Relaxed structures: Ge/Si0.8125Ge0.1875 on Si0.375Ge0.625(110)

Each layer is strained to the substrate's lattice, and an alloy is one quasirandom cell.

Bulk Si0.8125Ge0.1875, strained in its (110) plane (6 Ge and 26 Si atoms), relaxed in r2SCAN+rVV10:
32
Lattice="7.8743 0 0 0 11.136 0 0 0 7.6695" pbc="T T T"
Si 1.969 9.76 0.935
Si 3.945 11.106 0.936
Si 1.968 4.215 0.983
Si 5.905 4.189 0.955
Si 3.943 5.554 0.963
Si 7.867 5.555 0.954
Si 5.906 9.733 0.962
Si 7.868 11.106 0.982
Si -0.001 1.412 2.868
Ge 3.937 1.414 2.867
Si 1.944 2.803 2.872
Si 5.93 2.801 2.872
Si 3.966 6.943 2.87
Si 7.846 6.942 2.869
Ge 1.973 8.317 2.851
Si 5.903 8.316 2.852
Si 3.946 0.014 4.815
Si 7.867 0.014 4.769
Si 1.968 4.215 4.77
Si 5.905 4.189 4.797
Si 3.944 5.564 4.79
Si 7.867 5.565 4.798
Ge 5.906 9.738 4.789
Ge 1.969 9.767 4.819
Si 3.967 1.394 6.718
Ge 7.844 1.396 6.719
Ge 1.995 2.799 6.715
Si 5.881 2.8 6.715
Si 0 6.96 6.718
Si 3.937 6.958 6.719
Si 1.965 8.321 6.735
Si 5.909 8.319 6.734

A superlattice of the two layers (76 Ge and 52 Si atoms), relaxed in r2SCAN:
128
Lattice="7.8743 0 0 0 11.136 0 0 0 31.43" pbc="T T T"
Ge 3.942 0.015 0.97
Ge 1.974 4.182 1.005
Ge 5.899 4.163 0.976
Ge 3.941 5.605 0.98
Ge 7.87 5.592 0.975
Ge 1.975 9.71 0.981
Ge 5.9 9.702 0.981
Ge 7.871 11.126 0.995
Ge -0.001 1.373 3.007
Ge 3.938 1.373 3.002
Ge 1.969 2.791 3.009
Ge 5.905 2.792 3
Ge 7.873 6.949 3.007
Ge 3.939 6.951 3.015
Ge 1.97 8.365 3.016
Ge 5.904 8.364 3.019
Ge 0 0.012 5.031
Ge 3.937 0.01 5.025
Ge 1.968 4.159 5.029
Ge 5.906 4.161 5.022
Ge 0 5.574 5.023
Ge 3.937 5.571 5.026
Ge 1.968 9.735 5.03
Ge 5.907 9.737 5.032
Ge 0 1.382 7.047
Ge 3.937 1.382 7.042
Ge 1.968 2.792 7.047
Ge 5.906 2.792 7.042
Ge 0 6.947 7.04
Ge 3.937 6.947 7.042
Ge 1.968 8.359 7.042
Ge 5.906 8.359 7.044
Ge -0.001 0.008 9.062
Ge 3.937 0.007 9.057
Ge 1.968 4.166 9.062
Ge 5.906 4.165 9.059
Ge 0 5.576 9.059
Ge 3.937 5.576 9.061
Ge 1.968 9.732 9.057
Ge 5.906 9.731 9.06
Ge 0 1.381 11.078
Ge 3.937 1.381 11.072
Ge 1.969 2.793 11.078
Ge 5.905 2.794 11.077
Ge 0 6.947 11.076
Ge 3.937 6.948 11.078
Ge 1.968 8.359 11.07
Ge 5.906 8.358 11.076
Ge 0 0.009 13.094
Ge 3.936 0.011 13.088
Ge 1.969 4.16 13.098
Ge 5.905 4.163 13.097
Ge 0.001 5.578 13.097
Ge 3.936 5.581 13.1
Ge 1.969 9.728 13.084
Ge 5.905 9.729 13.091
Ge 3.939 1.366 15.119
Ge 7.873 1.367 15.123
Ge 1.968 2.8 15.128
Ge 5.906 2.799 15.124
Ge 0 6.94 15.125
Ge 3.937 6.939 15.132
Ge 1.967 8.374 15.114
Ge 5.907 8.374 15.121
Si 1.964 9.785 17.048
Si 1.963 4.204 17.074
Si 5.911 4.196 17.074
Si 3.941 5.527 17.077
Si 7.87 5.538 17.073
Si 5.91 9.765 17.075
Si 3.94 11.097 17.06
Si 7.871 11.12 17.083
Ge 1.971 8.311 18.937
Si 5.904 8.313 18.935
Si 0 1.422 18.964
Ge 3.937 1.424 18.968
Si 1.943 2.803 18.967
Si 5.931 2.802 18.975
Si 3.965 6.943 18.958
Si 7.847 6.943 18.965
Si 3.946 0.013 20.906
Si 7.867 0.011 20.854
Si 1.968 4.223 20.856
Si 5.905 4.195 20.891
Si 3.944 5.57 20.88
Si 7.866 5.568 20.891
Ge 5.906 9.736 20.874
Ge 1.97 9.766 20.905
Si 3.968 1.396 22.807
Ge 7.844 1.398 22.801
Ge 1.996 2.802 22.797
Si 5.881 2.802 22.803
Si 0 6.963 22.808
Si 3.937 6.962 22.806
Si 1.965 8.322 22.824
Si 5.909 8.32 22.822
Si 1.968 4.217 24.734
Si 5.906 4.191 24.71
Si 3.944 5.555 24.715
Si 7.867 5.556 24.708
Si 5.906 9.737 24.715
Si 1.969 9.763 24.691
Si 3.945 11.108 24.692
Si 7.868 11.108 24.734
Si 0 1.414 26.616
Ge 3.937 1.417 26.622
Si 1.943 2.804 26.621
Si 5.931 2.801 26.622
Si 3.967 6.946 26.618
Si 7.845 6.945 26.619
Ge 1.973 8.318 26.607
Si 5.903 8.318 26.601
Si 7.866 0.012 28.514
Si 1.967 4.224 28.51
Si 5.906 4.194 28.539
Si 3.945 5.56 28.529
Si 7.866 5.563 28.54
Ge 5.907 9.744 28.537
Si 3.947 0.011 28.567
Ge 1.968 9.774 28.576
Si 3.966 1.412 30.448
Ge 7.844 1.414 30.443
Ge 1.996 2.792 30.434
Si 5.88 2.794 30.44
Si 0 6.972 30.441
Si 3.937 6.972 30.434
Si 1.967 8.304 30.469
Si 5.908 8.303 30.46
